Relaxed structures: Fm-3m CdO(100) on Pm-3m SrTiO3(110)

6 cells of CdO(100) on 3 of SrTiO3(110), with [011] along [1-11]; the film is strained by +1.6% and −4.2% in the plane and +1.6% along its normal. The learned potential PET-MAD placed the film on the substrate, for up to three pairs of terminations. DFT then relaxed up to 6 Å on each side of the interface, with the rest of the substrate held and the rest of the film rigid, and the same atoms of each slab alone.

The interface (60 Cd, 123 O, 21 Sr and 21 Ti atoms), relaxed in r2SCAN+rVV10:
225
Lattice="3.902 5.5182 0 -7.804 5.5182 0 0 0 56" pbc="T T F"
O -5.85 4.438 6.979
O -1.948 4.438 6.979
O 1.954 4.438 6.979
O 0.002 2.602 7.885
O -3.9 8.12 7.885
O 0.002 8.12 7.885
Ti -1.95 3.034 8.008
Ti 1.952 3.034 8.008
Ti -1.95 8.552 8.008
Sr 0.002 0.075 8.062
Sr -3.901 5.593 8.062
Sr 0.001 5.593 8.062
O -5.852 6.721 9.298
O -1.95 6.721 9.298
O 1.952 6.721 9.298
O -1.952 3.964 9.558
O 1.951 3.964 9.558
O -1.952 9.482 9.558
Sr -3.901 2.793 10.832
Sr 0.001 2.793 10.832
O -3.902 5.501 10.793
O 0 5.502 10.793
Ti -5.851 5.583 10.785
Ti -1.949 5.583 10.785
Ti 1.953 5.583 10.785
Sr -3.901 8.312 10.832
O -3.902 11.02 10.793
O -1.951 1.38 12.178
O -5.853 4.139 12.178
O -1.951 4.139 12.178
O 1.951 4.139 12.178
O -5.853 6.898 12.178
O -1.951 6.898 12.178
Sr 0 0 13.558
O -3.902 2.759 13.558
Ti -1.951 2.759 13.558
O 0 2.759 13.558
Ti 1.951 2.759 13.558
Sr -3.902 5.518 13.558
Sr 0 5.518 13.558
O -3.902 8.277 13.558
Ti -1.951 8.277 13.558
O -1.951 1.38 14.937
O -5.853 4.139 14.937
O -1.951 4.139 14.937
O 1.951 4.139 14.937
O -5.853 6.898 14.937
O -1.951 6.898 14.937
O 0 0 16.317
Sr -3.902 2.759 16.317
Sr 0 2.759 16.317
Ti -5.853 5.518 16.317
O -3.902 5.518 16.317
Ti -1.951 5.518 16.317
O 0 5.518 16.317
Ti 1.951 5.518 16.317
Sr -3.902 8.277 16.317
O -1.951 1.38 17.696
O -5.853 4.139 17.696
O -1.951 4.139 17.696
O 1.951 4.139 17.696
O -5.853 6.898 17.696
O -1.951 6.898 17.696
Sr 0 0 19.076
O -3.902 2.759 19.076
Ti -1.951 2.759 19.076
O 0 2.759 19.076
Ti 1.951 2.759 19.076
Sr -3.902 5.518 19.076
Sr 0 5.518 19.076
O -3.902 8.277 19.076
Ti -1.951 8.277 19.076
O -5.831 4.13 20.419
O -1.95 4.157 20.411
O 1.92 4.165 20.403
O -1.932 1.409 20.503
O -5.826 6.902 20.517
O -2 6.891 20.475
Sr 0.049 2.704 21.683
Sr -3.921 2.797 21.779
Ti 1.956 5.545 21.835
Ti -1.94 5.578 21.821
O 0.006 5.613 21.8
Sr -3.909 8.264 21.833
O -3.925 10.989 21.809
O -3.889 5.399 21.934
Ti -5.843 5.5 21.938
O 1.826 3.903 23.052
O -1.632 3.954 23.056
O -2.107 9.494 23.103
O -2.004 6.8 23.263
O -5.88 6.729 23.376
O 2.008 6.683 23.368
O -3.802 2.725 24.409
Ti -1.836 2.892 24.479
Sr -0.087 5.686 24.519
Ti 1.841 2.945 24.614
Sr -3.889 10.902 24.627
Ti -1.731 8.466 24.711
Sr -3.738 5.745 24.759
O -4.11 8.25 24.893
O -0.031 2.327 25.051
O -1.966 4.243 25.634
O 1.719 4.484 25.551
O -5.642 4.466 25.701
O -1.887 7.211 26.057
Cd -3.702 8.138 27.337
Cd -0.344 1.845 27.544
Cd -2.845 3.633 27.624
O 1.211 6.949 27.619
O -5.893 7.688 27.64
O -3.925 10.497 27.629
Cd 1.62 4.542 27.721
Cd -5.654 5.44 27.71
Cd -1.044 6.196 27.729
O -3.476 5.75 27.756
O -0.577 4.06 27.975
O -3.549 8.197 29.866
O -0.336 1.727 30.042
O -3.026 3.576 30.038
Cd -3.305 5.898 30.016
O -1.012 6.412 30.005
Cd 1.297 6.824 29.986
Cd -5.869 7.737 29.973
Cd -3.937 10.484 29.993
Cd -0.671 4.027 30.138
O 1.631 4.524 30.077
O -5.576 5.391 30.059
Cd -1.343 8.653 30.096
Cd -0.351 1.75 32.396
Cd -2.953 3.59 32.396
O -0.676 4.049 32.396
Cd 1.6 4.509 32.396
Cd -5.554 5.429 32.396
O -3.278 5.889 32.396
Cd -1.001 6.349 32.396
O 1.275 6.809 32.396
O -5.879 7.728 32.396
Cd -3.603 8.188 32.396
O -1.327 8.648 32.396
O -3.928 10.487 32.396
O -0.351 1.75 34.786
O -2.953 3.59 34.786
Cd -0.676 4.049 34.786
O 1.6 4.509 34.786
O -5.554 5.429 34.786
Cd -3.278 5.889 34.786
O -1.001 6.349 34.786
Cd 1.275 6.809 34.786
Cd -5.879 7.728 34.786
O -3.603 8.188 34.786
Cd -1.327 8.648 34.786
Cd -3.928 10.487 34.786
Cd -0.351 1.75 37.175
Cd -2.953 3.59 37.175
O -0.676 4.049 37.175
Cd 1.6 4.509 37.175
Cd -5.554 5.429 37.175
O -3.278 5.889 37.175
Cd -1.001 6.349 37.175
O 1.275 6.809 37.175
O -5.879 7.728 37.175
Cd -3.603 8.188 37.175
O -1.327 8.648 37.175
O -3.928 10.487 37.175
O -0.351 1.75 39.565
O -2.953 3.59 39.565
Cd -0.676 4.049 39.565
O 1.6 4.509 39.565
O -5.554 5.429 39.565
Cd -3.278 5.889 39.565
O -1.001 6.349 39.565
Cd 1.275 6.809 39.565
Cd -5.879 7.728 39.565
O -3.603 8.188 39.565
Cd -1.327 8.648 39.565
Cd -3.928 10.487 39.565
Cd -0.351 1.75 41.955
Cd -2.953 3.59 41.955
O -0.676 4.049 41.955
Cd 1.6 4.509 41.955
Cd -5.554 5.429 41.955
O -3.278 5.889 41.955
Cd -1.001 6.349 41.955
O 1.275 6.809 41.955
O -5.879 7.728 41.955
Cd -3.603 8.188 41.955
O -1.327 8.648 41.955
O -3.928 10.487 41.955
O -0.351 1.75 44.344
O -2.953 3.59 44.344
Cd -0.676 4.049 44.344
O 1.6 4.509 44.344
O -5.554 5.429 44.344
Cd -3.278 5.889 44.344
O -1.001 6.349 44.344
Cd 1.275 6.809 44.344
Cd -5.879 7.728 44.344
O -3.603 8.188 44.344
Cd -1.327 8.648 44.344
Cd -3.928 10.487 44.344
Cd -0.35 1.751 46.711
Cd -2.951 3.59 46.711
O -0.675 4.051 46.699
Cd 1.601 4.51 46.711
Cd -5.553 5.429 46.711
O -3.277 5.891 46.699
Cd -1 6.349 46.711
O 1.276 6.81 46.699
O -5.878 7.73 46.699
Cd -3.602 8.189 46.711
O -1.326 8.65 46.699
O -3.927 10.489 46.699
O -0.352 1.749 49.063
O -2.954 3.589 49.063
Cd -0.675 4.049 49.063
O 1.599 4.508 49.063
O -5.555 5.428 49.063
Cd -3.276 5.889 49.063
O -1.003 6.348 49.063
Cd 1.276 6.808 49.063
Cd -5.878 7.728 49.063
O -3.604 8.187 49.063
Cd -1.325 8.648 49.063
Cd -3.927 10.487 49.063

The strained slab of Fm-3m CdO(100) alone (60 Cd and 60 O atoms), relaxed in r2SCAN+rVV10:
120
Lattice="3.902 5.5182 0 -7.804 5.5182 0 0 0 34.56" pbc="T T F"
Cd -0.336 1.768 6.591
Cd -2.937 3.608 6.591
O -0.66 4.067 6.577
Cd 1.615 4.527 6.591
Cd -5.538 5.447 6.591
O -3.262 5.907 6.577
Cd -0.986 6.367 6.591
O 1.29 6.827 6.577
O -5.864 7.746 6.577
Cd -3.587 8.206 6.591
O -1.311 8.667 6.577
O -3.913 10.506 6.577
O -0.336 1.768 8.942
O -2.937 3.608 8.942
Cd -0.661 4.068 8.942
O 1.615 4.527 8.942
O -5.538 5.447 8.942
Cd -3.262 5.907 8.942
O -0.986 6.367 8.942
Cd 1.29 6.827 8.942
Cd -5.864 7.747 8.942
O -3.587 8.206 8.942
Cd -1.311 8.666 8.942
Cd -3.913 10.506 8.942
Cd -0.336 1.768 11.307
Cd -2.937 3.608 11.307
O -0.661 4.067 11.307
Cd 1.615 4.527 11.307
Cd -5.538 5.447 11.307
O -3.262 5.907 11.307
Cd -0.986 6.367 11.307
O 1.29 6.827 11.307
O -5.864 7.746 11.307
Cd -3.587 8.206 11.307
O -1.311 8.666 11.307
O -3.913 10.505 11.307
O -0.336 1.768 13.696
O -2.937 3.608 13.696
Cd -0.661 4.067 13.696
O 1.615 4.527 13.696
O -5.538 5.447 13.696
Cd -3.262 5.907 13.696
O -0.986 6.367 13.696
Cd 1.29 6.827 13.696
Cd -5.864 7.746 13.696
O -3.587 8.206 13.696
Cd -1.311 8.666 13.696
Cd -3.913 10.505 13.696
Cd -0.336 1.768 16.086
Cd -2.937 3.608 16.086
O -0.661 4.067 16.086
Cd 1.615 4.527 16.086
Cd -5.538 5.447 16.086
O -3.262 5.907 16.086
Cd -0.986 6.367 16.086
O 1.29 6.827 16.086
O -5.864 7.746 16.086
Cd -3.587 8.206 16.086
O -1.311 8.666 16.086
O -3.913 10.505 16.086
O -0.336 1.768 18.475
O -2.937 3.608 18.475
Cd -0.661 4.067 18.475
O 1.615 4.527 18.475
O -5.538 5.447 18.475
Cd -3.262 5.907 18.475
O -0.986 6.367 18.475
Cd 1.29 6.827 18.475
Cd -5.864 7.746 18.475
O -3.587 8.206 18.475
Cd -1.311 8.666 18.475
Cd -3.913 10.505 18.475
Cd -0.336 1.768 20.865
Cd -2.937 3.608 20.865
O -0.661 4.067 20.865
Cd 1.615 4.527 20.865
Cd -5.538 5.447 20.865
O -3.262 5.907 20.865
Cd -0.986 6.367 20.865
O 1.29 6.827 20.865
O -5.864 7.746 20.865
Cd -3.587 8.206 20.865
O -1.311 8.666 20.865
O -3.913 10.505 20.865
O -0.336 1.768 23.254
O -2.937 3.608 23.254
Cd -0.661 4.067 23.254
O 1.615 4.527 23.254
O -5.538 5.447 23.254
Cd -3.262 5.907 23.254
O -0.986 6.367 23.254
Cd 1.29 6.827 23.254
Cd -5.864 7.746 23.254
O -3.587 8.206 23.254
Cd -1.311 8.666 23.254
Cd -3.913 10.505 23.254
Cd -0.335 1.769 25.621
Cd -2.936 3.608 25.621
O -0.66 4.069 25.609
Cd 1.616 4.528 25.621
Cd -5.537 5.447 25.621
O -3.261 5.909 25.609
Cd -0.985 6.367 25.621
O 1.291 6.829 25.609
O -5.863 7.748 25.609
Cd -3.586 8.207 25.621
O -1.31 8.668 25.609
O -3.912 10.507 25.609
O -0.337 1.767 27.974
O -2.938 3.607 27.974
Cd -0.66 4.067 27.973
O 1.614 4.527 27.974
O -5.54 5.446 27.974
Cd -3.261 5.907 27.973
O -0.988 6.366 27.974
Cd 1.291 6.827 27.973
Cd -5.862 7.746 27.973
O -3.589 8.205 27.974
Cd -1.31 8.666 27.973
Cd -3.911 10.505 27.973
